Relaxed surfaces of Pd12InBi3 (P4/mmm)

Miller indices refer to the conventional cell with roughly a = 4.1 Å, c = 16.4 Å. A slab's termination, or an adsorbate's site, needn't be the most stable one. Unless it was free, the lattice is the bulk crystal's, which may come from another functional.

A (114) slab (12 Bi, 4 In and 48 Pd atoms), relaxed in RPBE:
64
Lattice="5.882 0 0 0 20.3008 0 0 0 21.7799" pbc="T T F"
Bi 0 1.577 7.242
Bi 2.941 6.75 7.237
Pd 1.484 4.168 7.331
Pd 4.398 4.168 7.331
Pd 0 6.754 7.328
Pd 2.941 11.84 7.336
Bi 0 11.904 7.268
In 2.941 16.85 7.304
Pd 1.475 19.331 7.344
Pd 4.407 19.331 7.344
Pd 2.941 1.663 7.359
Pd 1.451 9.279 7.353
Pd 4.431 9.279 7.353
Pd 1.498 14.399 7.427
Pd 4.384 14.399 7.427
Pd 0 16.866 7.429
Bi 0 5.031 9.614
Bi 2.941 20.181 9.628
Pd 1.468 2.487 9.694
Pd 4.414 2.487 9.694
Pd 2.941 5.046 9.679
Pd 1.482 7.57 9.688
Pd 4.4 7.57 9.688
Pd 0 10.122 9.675
Bi 2.941 10.182 9.657
Pd 1.457 12.676 9.711
Pd 4.425 12.676 9.711
In 0 15.175 9.719
Pd 2.941 15.184 9.744
Pd 1.469 17.673 9.705
Pd 4.413 17.673 9.705
Pd 0 20.281 9.681
Pd 0 13.488 12.036
Pd 1.459 0.801 12.092
Pd 4.423 0.801 12.092
Pd 0 3.325 12.101
Pd 1.473 5.884 12.086
Pd 4.409 5.884 12.086
Pd 2.941 8.391 12.098
Pd 1.472 10.999 12.075
Pd 4.41 10.999 12.075
In 2.941 13.497 12.06
Pd 1.484 15.996 12.069
Pd 4.398 15.996 12.069
Bi 0 18.49 12.123
Pd 2.941 18.55 12.105
Bi 2.941 3.34 12.166
Bi 0 8.491 12.152
Pd 1.457 4.204 14.448
Pd 4.425 4.204 14.448
Pd 0 6.708 14.421
Pd 1.466 9.341 14.436
Pd 4.416 9.341 14.436
Pd 2.941 11.806 14.351
Pd 1.443 14.273 14.353
Pd 4.439 14.273 14.353
Pd 0 16.832 14.443
Pd 1.49 19.393 14.427
Pd 4.392 19.393 14.427
Bi 0 1.621 14.543
Pd 2.941 1.617 14.452
Bi 2.941 6.794 14.537
In 0 11.822 14.476
Bi 2.941 16.768 14.512

A (114) slab with C added as an adsorbate (24 Bi, 1 C, 8 In and 96 Pd atoms), relaxed in RPBE with the first 64 atoms held:
129
Lattice="11.7639 0 0 0 20.3008 0 0 0 21.7799" pbc="T T F"
Bi 0 1.577 5.992
Bi 5.882 1.577 5.992
Bi 2.941 6.75 5.987
Bi 8.823 6.75 5.987
Bi 0 11.904 6.018
Bi 5.882 11.904 6.018
Pd 2.941 1.663 6.109
Pd 8.823 1.663 6.109
Pd 1.484 4.168 6.081
Pd 4.398 4.168 6.081
Pd 7.366 4.168 6.081
Pd 10.28 4.168 6.081
Pd 0 6.754 6.078
Pd 5.882 6.754 6.078
Pd 1.451 9.279 6.103
Pd 4.431 9.279 6.103
Pd 7.333 9.279 6.103
Pd 10.313 9.279 6.103
Pd 2.941 11.84 6.086
Pd 8.823 11.84 6.086
In 2.941 16.85 6.054
In 8.823 16.85 6.054
Pd 1.475 19.331 6.094
Pd 4.407 19.331 6.094
Pd 7.357 19.331 6.094
Pd 10.289 19.331 6.094
Pd 1.498 14.399 6.177
Pd 4.384 14.399 6.177
Pd 7.38 14.399 6.177
Pd 10.266 14.399 6.177
Pd 0 16.866 6.179
Pd 5.882 16.866 6.179
Pd 1.468 2.487 8.444
Pd 4.414 2.487 8.444
Pd 7.35 2.487 8.444
Pd 10.296 2.487 8.444
Bi 0 5.031 8.364
Pd 2.941 5.046 8.429
Bi 5.882 5.031 8.364
Pd 8.823 5.046 8.429
Pd 1.482 7.57 8.438
Pd 4.4 7.57 8.438
Pd 7.364 7.57 8.438
Pd 10.282 7.57 8.438
Pd 0 10.122 8.425
Pd 5.882 10.122 8.425
Bi 2.941 10.182 8.407
Bi 8.823 10.182 8.407
Bi 2.941 20.181 8.378
Bi 8.823 20.181 8.378
Pd 0 20.281 8.431
Pd 5.882 20.281 8.431
Pd 1.457 12.676 8.461
Pd 4.425 12.676 8.461
Pd 7.339 12.676 8.461
Pd 10.306 12.676 8.461
In 0 15.175 8.469
Pd 2.941 15.184 8.494
In 5.882 15.175 8.469
Pd 8.823 15.184 8.494
Pd 1.469 17.673 8.455
Pd 4.413 17.673 8.455
Pd 7.351 17.673 8.455
Pd 10.295 17.673 8.455
In 2.941 13.511 10.732
Pd 1.458 0.82 10.831
Pd 4.424 0.82 10.831
Pd 7.338 0.802 10.847
Pd 10.308 0.802 10.847
Pd 5.883 3.335 10.847
Pd 11.763 3.335 10.847
Pd 1.477 5.895 10.836
Pd 4.405 5.895 10.836
Pd 7.353 5.886 10.836
Pd 10.293 5.886 10.836
Pd 2.941 8.415 10.85
Pd 8.823 8.384 10.84
Pd 7.357 10.986 10.81
Pd 10.288 10.986 10.81
Pd 0.009 13.486 10.808
Pd 5.873 13.486 10.808
In 8.823 13.496 10.805
Pd 7.36 15.988 10.831
Pd 10.285 15.988 10.831
Pd 2.941 18.582 10.84
Bi 8.823 3.335 10.903
Bi 2.941 3.351 10.907
Bi 0.004 8.483 10.89
Bi 5.878 8.483 10.89
Pd 1.485 11.033 10.871
Pd 4.397 11.033 10.871
Pd 1.503 15.977 10.868
Pd 4.379 15.977 10.868
Bi 5.889 18.488 10.873
Pd 8.823 18.544 10.861
Bi 11.757 18.488 10.873
Pd 8.823 11.788 13.098
Pd 7.346 14.265 13.118
Pd 10.3 14.265 13.118
Pd 8.823 1.618 13.202
Pd 2.941 1.659 13.199
Pd 1.459 4.214 13.201
Pd 4.423 4.214 13.201
Pd 7.341 4.211 13.198
Pd 10.305 4.211 13.198
Pd 0.005 6.707 13.174
Pd 5.877 6.707 13.174
Pd 1.456 9.336 13.199
Pd 4.426 9.336 13.199
Pd 7.357 9.292 13.185
Pd 10.289 9.292 13.185
Pd 2.941 11.773 13.235
In 6.001 11.755 13.218
In 11.644 11.755 13.218
Pd 1.404 14.24 13.197
Pd 4.478 14.24 13.197
Pd 0.013 16.827 13.211
Pd 5.869 16.827 13.211
Pd 7.371 19.392 13.18
Pd 10.275 19.392 13.18
Pd 1.459 19.481 13.172
Pd 4.422 19.481 13.172
Bi 5.903 1.67 13.302
Bi 11.743 1.67 13.302
Bi 2.941 6.79 13.29
Bi 8.823 6.765 13.294
Bi 8.823 16.787 13.283
Bi 2.941 17.036 13.269
C 2.941 13.499 14.013

A (114) slab with C added as an adsorbate (24 Bi, 1 C, 8 In and 96 Pd atoms), relaxed in RPBE with the first 64 atoms held:
129
Lattice="11.7639 0 0 0 20.3008 0 0 0 21.7799" pbc="T T F"
Bi 0 1.577 5.992
Bi 5.882 1.577 5.992
Bi 2.941 6.75 5.987
Bi 8.823 6.75 5.987
Bi 0 11.904 6.018
Bi 5.882 11.904 6.018
Pd 2.941 1.663 6.109
Pd 8.823 1.663 6.109
Pd 1.484 4.168 6.081
Pd 4.398 4.168 6.081
Pd 7.366 4.168 6.081
Pd 10.28 4.168 6.081
Pd 0 6.754 6.078
Pd 5.882 6.754 6.078
Pd 1.451 9.279 6.103
Pd 4.431 9.279 6.103
Pd 7.333 9.279 6.103
Pd 10.313 9.279 6.103
Pd 2.941 11.84 6.086
Pd 8.823 11.84 6.086
In 2.941 16.85 6.054
In 8.823 16.85 6.054
Pd 1.475 19.331 6.094
Pd 4.407 19.331 6.094
Pd 7.357 19.331 6.094
Pd 10.289 19.331 6.094
Pd 1.498 14.399 6.177
Pd 4.384 14.399 6.177
Pd 7.38 14.399 6.177
Pd 10.266 14.399 6.177
Pd 0 16.866 6.179
Pd 5.882 16.866 6.179
Pd 1.468 2.487 8.444
Pd 4.414 2.487 8.444
Pd 7.35 2.487 8.444
Pd 10.296 2.487 8.444
Bi 0 5.031 8.364
Pd 2.941 5.046 8.429
Bi 5.882 5.031 8.364
Pd 8.823 5.046 8.429
Pd 1.482 7.57 8.438
Pd 4.4 7.57 8.438
Pd 7.364 7.57 8.438
Pd 10.282 7.57 8.438
Pd 0 10.122 8.425
Pd 5.882 10.122 8.425
Bi 2.941 10.182 8.407
Bi 8.823 10.182 8.407
Bi 2.941 20.181 8.378
Bi 8.823 20.181 8.378
Pd 0 20.281 8.431
Pd 5.882 20.281 8.431
Pd 1.457 12.676 8.461
Pd 4.425 12.676 8.461
Pd 7.339 12.676 8.461
Pd 10.306 12.676 8.461
In 0 15.175 8.469
Pd 2.941 15.184 8.494
In 5.882 15.175 8.469
Pd 8.823 15.184 8.494
Pd 1.469 17.673 8.455
Pd 4.413 17.673 8.455
Pd 7.351 17.673 8.455
Pd 10.295 17.673 8.455
Pd 1.456 0.79 10.84
Pd 4.426 0.79 10.84
Pd 7.343 0.795 10.841
Pd 10.303 0.795 10.841
Pd 5.892 3.316 10.846
Pd 11.753 3.315 10.846
Pd 1.472 5.857 10.814
Pd 4.41 5.857 10.814
Pd 7.353 5.894 10.835
Pd 10.293 5.894 10.835
Pd 8.823 8.393 10.84
Pd 7.356 11.001 10.815
Pd 10.29 11.001 10.815
In 2.941 13.497 10.791
Pd 5.886 13.488 10.785
In 8.823 13.505 10.806
Pd 11.759 13.488 10.785
Pd 1.485 15.99 10.82
Pd 4.397 15.99 10.82
Pd 7.366 16.001 10.816
Pd 10.279 16.001 10.816
Bi 2.941 3.314 10.904
Bi 8.823 3.34 10.913
Pd 2.941 8.375 10.946
Bi 0.013 8.494 10.88
Bi 5.869 8.494 10.88
Pd 1.48 10.997 10.877
Pd 4.402 10.997 10.877
Bi 0.002 18.483 10.87
Pd 2.941 18.539 10.86
Bi 5.88 18.483 10.87
Pd 8.823 18.547 10.854
Pd 0.035 6.733 13.146
Pd 5.847 6.733 13.146
Pd 8.823 11.813 13.096
Pd 1.453 14.236 13.093
Pd 4.429 14.236 13.093
Pd 7.335 14.299 13.103
Pd 10.311 14.299 13.103
Pd 2.941 1.595 13.198
Pd 8.823 1.617 13.202
Pd 1.43 4.142 13.191
Pd 4.452 4.142 13.191
Pd 7.346 4.214 13.19
Pd 10.3 4.214 13.19
Pd 7.323 9.335 13.162
Pd 10.322 9.335 13.162
In 5.976 11.862 13.214
In 11.669 11.862 13.214
Pd 0.01 16.826 13.191
Pd 5.871 16.826 13.191
Pd 1.492 19.379 13.179
Pd 4.39 19.379 13.179
Pd 7.371 19.38 13.179
Pd 10.275 19.38 13.179
Bi 5.893 1.582 13.296
Bi 11.753 1.582 13.296
Bi 2.941 6.594 13.276
Bi 8.823 6.792 13.285
Pd 2.941 11.799 13.312
Bi 2.941 16.743 13.282
Bi 8.823 16.782 13.278
Pd 1.474 9.384 13.441
Pd 4.408 9.384 13.441
C 2.941 10.204 14.347

A (114) slab with C added as an adsorbate (24 Bi, 1 C, 8 In and 96 Pd atoms), relaxed in RPBE with the first 64 atoms held:
129
Lattice="11.7639 0 0 0 20.3008 0 0 0 21.7799" pbc="T T F"
Bi 0 1.577 5.992
Bi 5.882 1.577 5.992
Bi 2.941 6.75 5.987
Bi 8.823 6.75 5.987
Bi 0 11.904 6.018
Bi 5.882 11.904 6.018
Pd 2.941 1.663 6.109
Pd 8.823 1.663 6.109
Pd 1.484 4.168 6.081
Pd 4.398 4.168 6.081
Pd 7.366 4.168 6.081
Pd 10.28 4.168 6.081
Pd 0 6.754 6.078
Pd 5.882 6.754 6.078
Pd 1.451 9.279 6.103
Pd 4.431 9.279 6.103
Pd 7.333 9.279 6.103
Pd 10.313 9.279 6.103
Pd 2.941 11.84 6.086
Pd 8.823 11.84 6.086
In 2.941 16.85 6.054
In 8.823 16.85 6.054
Pd 1.475 19.331 6.094
Pd 4.407 19.331 6.094
Pd 7.357 19.331 6.094
Pd 10.289 19.331 6.094
Pd 1.498 14.399 6.177
Pd 4.384 14.399 6.177
Pd 7.38 14.399 6.177
Pd 10.266 14.399 6.177
Pd 0 16.866 6.179
Pd 5.882 16.866 6.179
Pd 1.468 2.487 8.444
Pd 4.414 2.487 8.444
Pd 7.35 2.487 8.444
Pd 10.296 2.487 8.444
Bi 0 5.031 8.364
Pd 2.941 5.046 8.429
Bi 5.882 5.031 8.364
Pd 8.823 5.046 8.429
Pd 1.482 7.57 8.438
Pd 4.4 7.57 8.438
Pd 7.364 7.57 8.438
Pd 10.282 7.57 8.438
Pd 0 10.122 8.425
Pd 5.882 10.122 8.425
Bi 2.941 10.182 8.407
Bi 8.823 10.182 8.407
Bi 2.941 20.181 8.378
Bi 8.823 20.181 8.378
Pd 0 20.281 8.431
Pd 5.882 20.281 8.431
Pd 1.457 12.676 8.461
Pd 4.425 12.676 8.461
Pd 7.339 12.676 8.461
Pd 10.306 12.676 8.461
In 0 15.175 8.469
Pd 2.941 15.184 8.494
In 5.882 15.175 8.469
Pd 8.823 15.184 8.494
Pd 1.469 17.673 8.455
Pd 4.413 17.673 8.455
Pd 7.351 17.673 8.455
Pd 10.295 17.673 8.455
Pd 1.471 0.822 10.842
Pd 4.421 0.794 10.838
Pd 7.344 0.794 10.837
Pd 10.294 0.822 10.842
Pd 0 3.33 10.849
Pd 1.473 5.888 10.838
Pd 4.409 5.887 10.836
Pd 7.357 5.887 10.837
Pd 10.293 5.889 10.837
Pd 2.94 8.396 10.844
Pd 8.826 8.396 10.844
Pd 1.468 11.011 10.842
Pd 4.42 10.985 10.833
Pd 7.346 10.985 10.833
Pd 10.298 11.011 10.842
Pd 0.001 13.474 10.805
In 3.007 13.473 10.805
Pd 5.883 13.492 10.806
In 8.759 13.473 10.805
Pd 1.472 15.967 10.847
Pd 4.383 15.998 10.844
Pd 7.382 15.998 10.844
Pd 10.294 15.967 10.847
Bi 0 18.609 10.845
Bi 2.945 3.349 10.912
Pd 5.882 3.321 10.851
Bi 8.819 3.349 10.911
Bi 0.001 8.486 10.896
Bi 5.883 8.474 10.903
Pd 2.93 18.508 10.882
Bi 5.882 18.488 10.855
Pd 8.835 18.508 10.882
C 0.001 15.098 12.104
Pd 2.948 11.784 13.111
Pd 8.82 11.784 13.111
Pd 4.433 14.274 13.124
Pd 7.334 14.273 13.124
Pd 2.938 1.618 13.2
Pd 8.826 1.619 13.2
Pd 1.455 4.191 13.198
Pd 4.421 4.202 13.203
Pd 7.342 4.201 13.203
Pd 10.308 4.193 13.198
Pd 0.001 6.694 13.176
Pd 5.883 6.701 13.181
Pd 1.476 9.314 13.187
Pd 4.427 9.322 13.191
Pd 7.341 9.323 13.19
Pd 10.292 9.313 13.187
Pd 1.485 14.228 13.175
Pd 10.281 14.229 13.175
Pd 0 16.825 13.205
Pd 5.883 16.846 13.203
Pd 1.494 19.375 13.186
Pd 4.405 19.422 13.172
Pd 7.358 19.422 13.173
Pd 10.269 19.375 13.186
Bi 0 1.609 13.305
Bi 5.882 1.655 13.298
Bi 2.945 6.782 13.289
Bi 8.821 6.782 13.29
In 0.002 11.724 13.32
In 5.883 11.814 13.257
Bi 3.047 16.839 13.426
Bi 8.719 16.839 13.426
